Relaxed point defects in Ti5Si (R32)

Each is one defect in a periodic cell, named by the atoms that it adds and removes. Nearby atoms may have rearranged, and its site needn't be the most stable one. Unless it was free, the lattice is the bulk crystal's, which may come from another functional.

One Si vacancy (Si7Ti40, net moment 1.5 μB), relaxed in r2SCAN:
47
Lattice="5.0331 8.7175 0 0 -17.4351 0 0 -29.0585 -8.8439" pbc="T T T"
Ti 0.587 -42.152 -8.808
Ti 0.996 -39.482 -8.772
Ti 3.075 -37.745 -8.781
Ti 0.979 -30.784 -8.803
Ti 1.014 -27.368 -8.841
Ti 3.505 -22.955 -8.808
Ti 2.515 -33.431 -6.835
Ti 0.048 -29.064 -6.81
Ti 4.986 -29.057 -6.814
Ti 2.584 -24.665 -6.832
Si 2.525 -30.512 -6.678
Si 0.003 -34.859 -6.65
Si 0.027 -26.156 -6.625
Si 2.549 -21.79 -6.583
Ti 2.576 -27.559 -6.469
Ti 2.498 -18.888 -6.395
Ti 4.997 -14.551 -6.378
Ti 0.108 -31.923 -6.309
Ti 0.644 -27.659 -4.486
Ti 2.865 -14.527 -4.464
Ti 3.525 -25.843 -4.422
Ti 1.036 -24.98 -4.418
Ti 3.046 -23.198 -4.394
Ti 0.911 -21.519 -4.427
Ti 3.467 -20.573 -4.405
Ti 0.419 -18.924 -4.429
Ti 3.569 -17.209 -4.408
Ti 1.033 -16.36 -4.425
Ti 3.23 -11.917 -4.389
Ti 0.095 -14.561 -2.493
Ti 5.01 -14.586 -2.452
Ti 2.417 -18.916 -2.428
Ti 2.571 -10.042 -2.374
Ti 0.158 -11.736 -2.302
Si 2.53 -16.002 -2.231
Si 4.978 -11.608 -2.211
Si 2.555 -7.244 -2.194
Ti 0.049 -8.745 -2.019
Ti 5.029 -8.7 -1.983
Ti 2.467 -4.374 -2.017
Ti 2.628 -13.122 -1.884
Ti 1.026 -6.995 0.001
Ti 3.55 -6.054 -0.004
Ti 0.507 -4.352 -0.008
Ti 3.521 -2.676 -0.014
Ti 3.069 -0.043 -0.037
Ti 3.534 2.591 -0.013
